Relaxed structures: Cmcm ZrSi(010) on Fm-3m Au(100)

5 cells of ZrSi(010) on 8 of Au(100), with [201] along [001]; the film is strained by −1.9% and −2.3% in the plane and +0.9% along its normal. The learned potential PET-MAD placed the film on the substrate, for up to three pairs of terminations. DFT then relaxed up to 6 Å on each side of the interface, with the rest of the substrate held and the rest of the film rigid, and the same atoms of each slab alone.

The interface (48 Au, 30 Si and 30 Zr atoms), relaxed in r2SCAN+rVV10:
108
Lattice="5.8147 5.8147 0 -5.8147 5.8147 0 0 0 40.32" pbc="T T F"
Au -1.451 4.355 7.349
Au 1.456 4.355 7.349
Au -4.358 7.262 7.349
Au -1.451 7.262 7.349
Au 1.456 7.262 7.349
Au 4.364 7.262 7.349
Au -1.451 10.17 7.349
Au 1.456 10.17 7.349
Au 0.001 2.9 9.386
Au -2.906 5.807 9.386
Au 0.001 5.807 9.386
Au 2.908 5.807 9.386
Au -2.906 8.715 9.386
Au 0.001 8.715 9.386
Au 2.908 8.715 9.386
Au 0.001 11.622 9.386
Au -1.447 1.457 11.454
Au -4.354 4.364 11.454
Au -1.447 4.364 11.454
Au 1.46 4.364 11.454
Au -4.354 7.271 11.454
Au -1.447 7.271 11.454
Au 1.46 7.271 11.454
Au -1.447 10.179 11.454
Au -2.892 2.914 13.508
Au -0.014 2.907 13.497
Au 2.912 2.932 13.499
Au -2.879 5.825 13.498
Au -0.001 5.817 13.509
Au 2.918 5.81 13.509
Au 0.004 8.737 13.509
Au 0.01 11.614 13.499
Au -4.329 4.379 15.43
Au 1.437 4.354 15.43
Au 4.376 7.249 15.434
Au -1.454 7.3 15.434
Au -4.354 7.274 15.681
Au 1.461 7.274 15.72
Au -1.446 4.367 15.935
Au -1.446 10.182 15.947
Au -0.318 2.45 17.788
Au 2.459 3.252 17.795
Au 0.551 5.416 17.8
Au -5.35 5.481 17.796
Au -2.574 6.283 17.787
Au 3.32 6.369 17.808
Au -0.397 8.18 17.809
Au 2.372 9.133 17.8
Si 1.462 1.46 19.479
Si -1.989 2.684 19.628
Si 2.687 4.913 19.636
Si -0.903 6.051 19.628
Si 0.235 9.637 19.636
Zr 1.461 7.275 20.187
Zr 0.348 3.792 20.323
Zr -3.24 4.944 20.323
Zr 4.946 6.161 20.327
Zr -2.023 8.389 20.327
Zr 1.461 1.461 22.324
Zr -2.026 2.622 22.364
Zr 2.626 4.948 22.368
Zr -0.866 6.114 22.363
Zr 0.297 9.603 22.368
Si 1.461 7.275 23.012
Si 0.297 3.783 23.055
Si -3.19 4.953 23.055
Si 4.953 6.113 23.056
Si -2.03 8.438 23.057
Si 2.043 3.205 24.604
Si -1.446 4.368 24.604
Si -4.935 5.531 24.604
Si 3.205 6.694 24.604
Si -0.283 7.857 24.604
Zr -0.283 2.042 25.304
Zr 4.369 4.368 25.304
Zr 0.88 5.531 25.304
Zr -2.609 6.694 25.304
Zr 2.043 9.02 25.304
Zr 2.042 3.204 27.37
Zr -1.446 4.367 27.37
Zr -4.935 5.53 27.37
Zr 3.205 6.693 27.37
Zr -0.283 7.856 27.37
Si -0.283 2.041 28.07
Si 0.88 5.53 28.07
Si -2.609 6.693 28.07
Si 2.043 9.019 28.07
Si -1.446 10.182 28.07
Si -2.027 2.623 29.625
Si 2.625 4.949 29.625
Si -0.864 6.112 29.625
Si -4.353 7.275 29.625
Si 0.299 9.601 29.625
Zr 0.3 3.786 30.262
Zr -3.189 4.949 30.262
Zr 4.951 6.112 30.262
Zr 1.463 7.275 30.262
Zr -2.026 8.438 30.262
Zr -2.026 2.623 32.425
Zr 2.626 4.949 32.425
Zr -0.863 6.112 32.425
Zr -4.352 7.275 32.425
Zr 0.3 9.6 32.425
Si 0.299 3.786 32.984
Si -3.189 4.949 32.984
Si 4.951 6.112 32.984
Si 1.462 7.275 32.984
Si -2.026 8.438 32.984

The strained slab of Cmcm ZrSi(010) alone (30 Si and 30 Zr atoms), relaxed in r2SCAN+rVV10:
60
Lattice="5.8147 5.8147 0 -5.8147 5.8147 0 0 0 26.88" pbc="T T F"
Si 1.46 1.461 6.769
Si -2.028 2.624 6.769
Si 2.623 4.95 6.769
Si -0.866 6.113 6.769
Si 0.297 9.602 6.769
Zr 0.298 3.787 7.322
Zr -3.191 4.95 7.321
Zr 4.949 6.113 7.322
Zr 1.46 7.276 7.322
Zr -2.028 8.439 7.321
Zr 1.46 1.462 9.505
Zr -2.029 2.624 9.505
Zr 2.623 4.95 9.505
Zr -0.865 6.113 9.505
Zr 0.297 9.602 9.505
Si 0.297 3.787 10.131
Si -3.191 4.95 10.131
Si 4.949 6.113 10.131
Si 1.46 7.276 10.131
Si -2.029 8.439 10.131
Si 2.042 3.206 11.707
Si -1.447 4.369 11.707
Si -4.936 5.532 11.707
Si 3.204 6.695 11.707
Si -0.284 7.858 11.707
Zr -0.284 2.043 12.408
Zr 4.368 4.369 12.408
Zr 0.879 5.532 12.408
Zr -2.61 6.695 12.408
Zr 2.042 9.021 12.408
Zr 2.041 3.205 14.473
Zr -1.447 4.368 14.473
Zr -4.936 5.531 14.473
Zr 3.204 6.694 14.473
Zr -0.284 7.857 14.473
Si -0.284 2.042 15.174
Si 4.367 4.368 15.174
Si 0.879 5.531 15.174
Si -2.61 6.694 15.174
Si 2.042 9.02 15.174
Si 1.461 1.462 16.728
Si -2.028 2.624 16.728
Si 2.624 4.95 16.728
Si -0.865 6.113 16.728
Si 0.298 9.602 16.728
Zr 0.299 3.787 17.366
Zr -3.19 4.95 17.366
Zr 4.95 6.113 17.366
Zr 1.462 7.276 17.366
Zr -2.027 8.439 17.366
Zr 1.462 1.461 19.529
Zr -2.027 2.624 19.529
Zr 2.625 4.95 19.529
Zr -0.864 6.113 19.529
Zr 0.299 9.601 19.529
Si 0.299 3.787 20.088
Si -3.19 4.95 20.088
Si 4.95 6.113 20.088
Si 1.461 7.276 20.088
Si -2.027 8.439 20.088
